Relaxed structures: Fd-3m TiW(111) [bcc (111)] on P63/m Si3N4(0001)

3 cells of TiW(111) on 1 of Si3N4(0001), with [1-21] along [11-20]; the film is strained by −2.2% and −2.2% in the plane and +2.4% along its normal. The learned potential PET-MAD placed the film on the substrate, for up to three pairs of terminations. DFT then relaxed up to 6 Å on each side of the interface, with the rest of the substrate held and the rest of the film rigid, and the same atoms of each slab alone.

The interface (52 N, 39 Si, 24 Ti and 24 W atoms), relaxed in r2SCAN+rVV10:
139
Lattice="7.5971 0 0 -3.7985 6.5793 0 0 0 46.08" pbc="T T F"
N -0.004 4.39 6.841
N 5.223 0.261 7.034
N 1.411 1.934 7.041
N 4.756 4.396 7.038
Si 0.042 2.711 7.307
Si -1.481 5.187 7.31
Si 1.431 5.266 7.305
Si 5.189 1.179 8.439
Si 2.226 1.498 8.441
Si 3.978 3.906 8.441
N 3.799 2.194 8.497
N -1.04 2.274 8.537
N 2.345 4.546 8.538
N -1.315 6.343 8.54
N 5.251 0.237 9.96
N 1.377 1.915 9.96
Si -0.185 2.654 10.011
N -0.002 4.386 9.958
N 4.764 4.431 9.961
Si 1.59 5.095 10.013
Si -1.41 5.412 10.014
Si 5.178 1.157 11.423
Si 2.211 1.518 11.423
N -1.023 2.185 11.437
N 3.799 2.193 11.427
Si 4.006 3.905 11.423
N 2.416 4.599 11.437
N -1.394 6.373 11.438
N 5.205 0.201 12.879
N 1.37 1.972 12.879
Si -0.215 2.672 12.879
N 0 4.386 12.879
N 4.821 4.407 12.879
Si 1.592 5.057 12.879
Si -1.377 5.43 12.879
Si 5.176 1.149 14.33
Si 2.206 1.522 14.33
N -1.022 2.172 14.33
N 3.799 2.193 14.33
Si 4.014 3.907 14.33
N 2.428 4.608 14.33
N -1.406 6.378 14.33
N 5.205 0.201 15.782
N 1.37 1.972 15.782
Si -0.215 2.672 15.782
N 0 4.386 15.782
N 4.821 4.407 15.782
Si 1.592 5.057 15.782
Si -1.377 5.43 15.782
Si 5.176 1.149 17.233
Si 2.206 1.522 17.233
N -1.022 2.172 17.233
N 3.799 2.193 17.233
Si 4.014 3.907 17.233
N 2.428 4.608 17.233
N -1.406 6.378 17.233
N 5.205 0.201 18.684
N 1.37 1.972 18.684
Si -0.215 2.672 18.684
N 0 4.386 18.684
N 4.821 4.407 18.684
Si 1.592 5.057 18.684
Si -1.377 5.43 18.684
Si 5.183 1.144 20.144
Si 2.198 1.519 20.144
N -1.023 2.171 20.127
Si 4.015 3.916 20.144
N 2.43 4.607 20.127
N -1.406 6.38 20.127
N 3.799 2.193 20.209
N 5.217 0.187 21.587
N 1.353 1.968 21.588
Si -0.237 2.686 21.586
N 0 4.386 21.56
N 4.826 4.424 21.588
Si 1.591 5.031 21.586
Si -1.354 5.442 21.586
N -1.166 2.264 22.979
N 2.421 4.437 22.979
N -1.256 6.457 22.979
Si 5.19 1.081 23.07
Si 2.14 1.544 23.071
Si 4.066 3.954 23.071
N 3.799 2.193 23.38
N -0.001 4.386 24.328
N 5.536 0.057 24.407
N 1.081 1.758 24.408
N 4.779 4.764 24.408
Si -0.448 2.643 24.532
Si 1.731 4.87 24.53
Si -1.287 5.645 24.531
Ti -0.001 0.001 25.301
Ti 3.805 2.192 25.642
Ti 0 4.387 26.306
Ti 5.12 0.124 26.404
Ti 1.346 2.082 26.404
Ti 4.928 4.375 26.406
W -1.242 2.174 27.23
W 2.536 4.418 27.232
W -1.295 6.571 27.231
W 0 0 28.253
W 3.799 2.194 28.308
W -0.001 4.386 28.652
Ti 5.11 0.04 29.244
Ti 1.279 2.132 29.246
Ti 5.005 4.403 29.248
Ti 2.528 0.015 30.146
Ti 6.322 2.186 30.147
Ti 2.547 4.388 30.148
W 0 0.002 31.134
W 3.799 2.195 31.134
W 0 4.388 31.134
W 5.065 0.002 32.067
W 1.267 2.195 32.067
W -2.532 4.388 32.067
Ti 2.533 0.002 33.007
Ti -1.266 2.195 33.007
Ti 2.533 4.388 33.007
Ti 0.001 0.001 33.945
Ti 3.799 2.195 33.945
Ti 0.001 4.388 33.945
W 5.064 0.002 34.871
W 1.266 2.195 34.871
W -2.533 4.388 34.871
W 2.532 0.002 35.795
W -1.267 2.195 35.795
W 2.532 4.388 35.795
Ti 0.001 0.002 36.714
Ti 3.799 2.195 36.714
Ti 0.001 4.388 36.714
Ti 5.065 0.003 37.795
Ti 1.266 2.196 37.795
Ti -2.532 4.39 37.795
W 2.533 0.004 38.516
W -1.266 2.197 38.516
W 2.533 4.391 38.516
W -0.001 0.002 39.252
W 3.798 2.195 39.252
W 0 4.388 39.252

The strained slab of Fd-3m TiW(111) [bcc (111)] alone (24 Ti and 24 W atoms), relaxed in r2SCAN+rVV10:
48
Lattice="7.5971 0 0 -3.7985 6.5793 0 0 0 26.88" pbc="T T F"
Ti 4.048 2.65 6.594
Ti 0.266 3.942 6.597
Ti 3.278 6.566 6.597
Ti 4.796 0.002 7.48
Ti 1.397 1.96 7.48
Ti -2.402 4.61 7.484
W 6.33 2.19 8.273
W 2.529 4.384 8.273
W -1.268 6.578 8.61
W 3.811 2.215 9.288
W 0.009 4.359 9.29
W 3.768 6.578 9.29
Ti 1.257 2.206 10.24
Ti 5.051 4.368 10.242
Ti 1.28 6.576 10.239
Ti -1.267 2.194 11.145
Ti 2.532 4.387 11.143
Ti 2.531 0.001 11.218
W -0.001 0.001 12.106
W 3.798 2.194 12.106
W -0.001 4.387 12.106
W 5.064 0.001 13.039
W 1.266 2.194 13.039
W -2.533 4.387 13.039
Ti 2.532 0.001 13.979
Ti -1.267 2.194 13.979
Ti 2.532 4.387 13.979
Ti -0.001 0 14.917
Ti 3.798 2.193 14.917
Ti 0 4.386 14.917
W 5.063 0.001 15.843
W 1.265 2.194 15.843
W 5.063 4.387 15.843
W 2.53 0.001 16.767
W 6.329 2.194 16.767
W 2.531 4.387 16.767
Ti 0 0.001 17.686
Ti 3.798 2.194 17.686
Ti 0 4.387 17.686
Ti 5.064 0.002 18.767
Ti 1.265 2.195 18.767
Ti -2.533 4.388 18.767
W 2.531 0.003 19.488
W -1.267 2.196 19.488
W 2.531 4.389 19.488
W 7.595 0 20.224
W 3.797 2.193 20.224
W -0.002 4.386 20.224

The interface (52 N, 39 Si, 24 Ti and 24 W atoms), relaxed in r2SCAN+rVV10:
139
Lattice="7.5971 0 0 -3.7985 6.5793 0 0 0 48" pbc="T T F"
N -0.004 4.39 7.321
N 5.223 0.261 7.514
N 1.411 1.934 7.521
N 4.756 4.396 7.518
Si 0.042 2.711 7.787
Si -1.481 5.187 7.79
Si 1.431 5.266 7.784
Si 5.189 1.179 8.919
Si 2.226 1.498 8.92
Si 3.978 3.906 8.921
N 3.799 2.194 8.977
N -1.04 2.274 9.017
N 2.345 4.546 9.018
N -1.315 6.343 9.019
N 5.251 0.237 10.44
N 1.377 1.915 10.44
N -0.002 4.386 10.438
N 4.764 4.431 10.441
Si -0.185 2.654 10.491
Si 1.59 5.095 10.493
Si -1.41 5.412 10.494
Si 5.178 1.157 11.903
Si 2.211 1.518 11.902
N -1.023 2.185 11.916
N 3.799 2.193 11.907
Si 4.006 3.905 11.903
N 2.416 4.599 11.916
N -1.394 6.373 11.917
N 5.205 0.201 13.359
N 1.37 1.972 13.359
Si -0.215 2.672 13.359
N 0 4.386 13.359
N 4.821 4.407 13.359
Si 1.592 5.057 13.359
Si -1.377 5.43 13.359
Si 5.176 1.149 14.81
Si 2.206 1.522 14.81
N -1.022 2.172 14.81
N 3.799 2.193 14.81
Si 4.014 3.907 14.81
N 2.428 4.608 14.81
N -1.406 6.378 14.81
N 5.205 0.201 16.261
N 1.37 1.972 16.261
Si -0.215 2.672 16.261
N 0 4.386 16.261
N 4.821 4.407 16.261
Si 1.592 5.057 16.261
Si -1.377 5.43 16.261
Si 5.176 1.149 17.713
Si 2.206 1.522 17.713
N -1.022 2.172 17.713
N 3.799 2.193 17.713
Si 4.014 3.907 17.713
N 2.428 4.608 17.713
N -1.406 6.378 17.713
N 5.205 0.201 19.164
N 1.37 1.972 19.164
Si -0.215 2.672 19.164
N 0 4.386 19.164
N 4.821 4.407 19.164
Si 1.592 5.057 19.164
Si -1.377 5.43 19.164
Si 5.179 1.15 20.613
Si 2.205 1.519 20.613
N -1.02 2.175 20.618
N 3.799 2.193 20.637
Si 4.012 3.91 20.613
N 2.425 4.609 20.618
N -1.405 6.375 20.618
N 5.199 0.197 22.054
N 1.37 1.979 22.054
Si -0.22 2.67 22.077
N 0 4.386 22.1
N 4.828 4.404 22.054
Si 1.597 5.054 22.077
Si -1.376 5.436 22.077
Si 5.149 1.122 23.517
Si 2.196 1.56 23.517
N -1.078 2.17 23.509
Si 4.052 3.899 23.517
N 2.46 4.561 23.509
N -1.38 6.43 23.509
N 3.799 2.194 23.626
N 5.197 0.083 24.876
N 1.272 2.038 24.876
N 0.001 4.387 24.94
N 4.928 4.461 24.877
Si -0.372 2.69 25.009
Si 1.657 4.913 25.008
Si -1.281 5.559 25.009
Ti 5.109 0.304 26.71
Ti 1.506 1.999 26.711
Ti 4.776 4.279 26.712
W -1.159 2.25 27.762
W 2.429 4.451 27.764
W -1.271 6.458 27.766
W 0 0.006 28.56
W 3.801 2.198 28.575
W 0.003 4.39 28.604
Ti 5.075 0.034 29.515
Ti 1.29 2.172 29.515
Ti 5.033 4.384 29.516
Ti -1.246 2.208 30.544
Ti 2.51 4.4 30.544
Ti -1.26 6.562 30.546
W 0.002 0.005 31.432
W 3.8 2.199 31.414
W 0.002 4.392 31.458
W 5.068 0.007 32.363
W 1.27 2.2 32.363
W -2.529 4.393 32.363
Ti 2.536 0.007 33.303
Ti -1.263 2.2 33.303
Ti 2.536 4.393 33.303
Ti 0.003 0.006 34.241
Ti 3.802 2.199 34.241
Ti 0.003 4.392 34.241
W 5.068 0.007 35.18
W 1.269 2.2 35.18
W -2.529 4.393 35.18
W 2.535 0.007 36.102
W -1.263 2.2 36.102
W 2.535 4.393 36.102
Ti 0.004 0.007 37.023
Ti 3.802 2.2 37.023
Ti 0.004 4.393 37.023
Ti 5.07 0.007 37.985
Ti 1.271 2.2 37.985
Ti -2.527 4.393 37.985
W 2.535 0.011 38.985
W -1.263 2.204 38.985
W 2.535 4.397 38.985
W 0.002 0.013 39.707
W 3.801 2.207 39.707
W 0.002 4.4 39.707
Ti 5.07 0.008 40.737
Ti 1.271 2.201 40.737
Ti -2.527 4.394 40.737

The strained slab of Fd-3m TiW(111) [bcc (111)] alone (24 Ti and 24 W atoms), relaxed in r2SCAN+rVV10:
48
Lattice="7.5971 0 0 -3.7985 6.5793 0 0 0 28" pbc="T T F"
Ti 5.065 0.002 7.032
Ti 1.269 2.198 7.032
Ti -2.529 4.386 7.033
W 2.535 0.003 8.067
W -1.263 2.195 8.067
W 2.535 4.389 8.067
W 0.004 0.002 8.775
W 3.802 2.196 8.776
W 0.004 4.389 8.776
Ti 5.068 0.003 9.761
Ti 1.27 2.196 9.762
Ti -2.529 4.389 9.762
Ti 2.538 0.006 10.731
Ti -1.261 2.199 10.731
Ti 2.538 4.392 10.731
W 0.006 0.007 11.665
W 3.805 2.2 11.665
W 0.006 4.393 11.665
W 5.07 0.008 12.592
W 1.272 2.201 12.592
W -2.527 4.394 12.592
Ti 2.538 0.007 13.532
Ti -1.26 2.2 13.532
Ti 2.538 4.394 13.532
Ti 0.006 0.007 14.469
Ti 3.804 2.2 14.469
Ti 0.006 4.393 14.469
W 5.07 0.007 15.408
W 1.272 2.2 15.408
W -2.527 4.394 15.408
W 2.538 0.007 16.33
W -1.261 2.2 16.33
W 2.538 4.394 16.33
Ti 0.006 0.007 17.252
Ti 3.805 2.2 17.252
Ti 0.006 4.394 17.252
Ti 5.072 0.008 18.214
Ti 1.274 2.201 18.214
Ti -2.525 4.394 18.214
W 2.537 0.011 19.214
W -1.261 2.204 19.214
W 2.537 4.397 19.214
W 0.004 0.014 19.936
W 3.803 2.207 19.936
W 0.004 4.4 19.936
Ti 5.072 0.009 20.966
Ti 1.273 2.202 20.966
Ti -2.525 4.395 20.966

The interface (52 N, 39 Si, 24 Ti and 24 W atoms), relaxed in r2SCAN+rVV10:
139
Lattice="7.5971 0 0 -3.7985 6.5793 0 0 0 48" pbc="T T F"
N -0.004 4.39 7.393
N 5.223 0.261 7.586
N 1.411 1.934 7.593
N 4.756 4.396 7.59
Si 0.042 2.711 7.859
Si -1.481 5.187 7.862
Si 1.431 5.266 7.856
Si 5.189 1.179 8.991
Si 2.226 1.498 8.992
N 3.799 2.194 9.049
Si 3.978 3.906 8.993
N -1.04 2.274 9.089
N 2.345 4.546 9.09
N -1.315 6.343 9.091
N 5.251 0.237 10.512
N 1.377 1.915 10.512
N -0.002 4.386 10.51
N 4.764 4.431 10.513
Si -0.185 2.654 10.563
Si 1.59 5.095 10.565
Si -1.41 5.412 10.566
Si 5.178 1.157 11.975
Si 2.211 1.518 11.975
N -1.023 2.185 11.988
N 3.799 2.193 11.979
Si 4.006 3.905 11.975
N 2.416 4.599 11.988
N -1.394 6.373 11.989
N 5.205 0.201 13.431
N 1.37 1.972 13.431
Si -0.215 2.672 13.431
N 0 4.386 13.431
N 4.821 4.407 13.431
Si 1.592 5.057 13.431
Si -1.377 5.43 13.431
Si 5.176 1.149 14.882
Si 2.206 1.522 14.882
N -1.022 2.172 14.882
N 3.799 2.193 14.882
Si 4.014 3.907 14.882
N 2.428 4.608 14.882
N -1.406 6.378 14.882
N 5.205 0.201 16.334
N 1.37 1.972 16.334
Si -0.215 2.672 16.334
N 0 4.386 16.334
N 4.821 4.407 16.334
Si 1.592 5.057 16.334
Si -1.377 5.43 16.334
Si 5.176 1.149 17.785
Si 2.206 1.522 17.785
N -1.022 2.172 17.785
N 3.799 2.193 17.785
Si 4.014 3.907 17.785
N 2.428 4.608 17.785
N -1.406 6.378 17.785
N 5.205 0.201 19.236
N 1.37 1.972 19.236
Si -0.215 2.672 19.236
N 0 4.386 19.236
N 4.821 4.407 19.236
Si 1.592 5.057 19.236
Si -1.377 5.43 19.236
Si 5.178 1.149 20.687
Si 2.205 1.52 20.687
N -1.02 2.172 20.688
N 3.799 2.193 20.706
Si 4.013 3.91 20.687
N 2.428 4.61 20.688
N -1.407 6.377 20.688
N 5.194 0.195 22.129
N 1.371 1.984 22.129
Si -0.221 2.671 22.148
N 4.831 4.401 22.129
Si 1.597 5.053 22.149
Si -1.375 5.436 22.149
N 0 4.387 22.154
Si 5.148 1.127 23.588
Si 2.201 1.559 23.588
N -1.076 2.16 23.577
Si 4.048 3.896 23.588
N 2.466 4.567 23.578
N -1.389 6.433 23.577
N 3.799 2.194 23.688
N 0 4.386 24.932
N 5.189 0.084 24.951
N 1.277 2.046 24.951
N 4.931 4.453 24.952
Si -0.389 2.709 25.078
Si 1.647 4.889 25.079
Si -1.257 5.563 25.078
W 5.097 0.227 26.851
W 1.448 2.062 26.851
W 4.86 4.301 26.852
W -1.174 2.243 27.669
W 2.454 4.447 27.668
W -1.269 6.483 27.668
Ti 0.004 0.005 28.488
Ti 3.801 2.196 28.51
Ti 0.007 4.39 28.559
Ti 5.082 0.038 29.597
Ti 1.294 2.17 29.596
Ti 5.033 4.38 29.597
W -1.246 2.213 30.516
W 2.52 4.398 30.516
W -1.256 6.566 30.515
W 0.004 0.006 31.402
W 3.803 2.199 31.402
W 0.005 4.391 31.403
Ti 5.069 0.004 32.374
Ti 1.271 2.198 32.374
Ti -2.528 4.391 32.374
Ti 2.537 0.004 33.311
Ti -1.262 2.197 33.311
Ti 2.537 4.39 33.311
W 0.004 0.004 34.25
W 3.803 2.198 34.25
W 0.004 4.391 34.25
W 5.069 0.005 35.183
W 1.27 2.198 35.183
W -2.528 4.391 35.183
Ti 2.537 0.004 36.099
Ti -1.262 2.198 36.099
Ti 2.537 4.391 36.099
Ti 0.003 0.003 37.04
Ti 3.802 2.196 37.04
Ti 0.003 4.389 37.04
W 5.068 0.004 37.99
W 1.269 2.197 37.99
W -2.529 4.39 37.99
W 2.536 0.005 38.965
W -1.263 2.199 38.965
W 2.536 4.392 38.965
Ti 0 0.005 39.745
Ti 3.799 2.199 39.745
Ti 0 4.392 39.745
Ti 1.263 2.192 40.631
Ti 5.061 4.385 40.631
Ti 1.263 6.578 40.631

The strained slab of Fd-3m TiW(111) [bcc (111)] alone (24 Ti and 24 W atoms), relaxed in r2SCAN+rVV10:
48
Lattice="7.5971 0 0 -3.7985 6.5793 0 0 0 26.88" pbc="T T F"
W 5.073 0.009 6.667
W 1.274 2.202 6.667
W -2.525 4.395 6.667
W 2.538 0.006 7.404
W -1.26 2.2 7.404
W 2.538 4.393 7.404
Ti 0.006 0.006 8.114
Ti 3.805 2.199 8.114
Ti 0.006 4.392 8.114
Ti 5.072 0.008 9.2
Ti 1.273 2.201 9.2
Ti -2.526 4.394 9.2
W 2.541 0.01 10.113
W -1.258 2.204 10.113
W 2.541 4.396 10.113
W 0.007 0.009 11.011
W 3.806 2.202 11.011
W 0.007 4.395 11.011
Ti 5.072 0.009 11.965
Ti 1.273 2.202 11.965
Ti -2.525 4.395 11.965
Ti 2.539 0.008 12.902
Ti -1.259 2.201 12.902
Ti 2.539 4.394 12.902
W 0.007 0.009 13.841
W 3.805 2.202 13.841
W 0.007 4.395 13.841
W 5.072 0.009 14.774
W 1.273 2.202 14.774
W -2.525 4.395 14.774
Ti 2.539 0.009 15.69
Ti -1.259 2.202 15.69
Ti 2.54 4.395 15.69
Ti 0.006 0.007 16.631
Ti 3.805 2.2 16.631
Ti 0.006 4.393 16.631
W 5.071 0.008 17.581
W 1.272 2.201 17.581
W -2.526 4.394 17.581
W 2.538 0.01 18.556
W -1.26 2.203 18.556
W 2.538 4.396 18.556
Ti 0.003 0.01 19.336
Ti 3.801 2.203 19.336
Ti 0.003 4.396 19.336
Ti 5.064 0.003 20.222
Ti 1.266 2.196 20.222
Ti -2.533 4.389 20.222
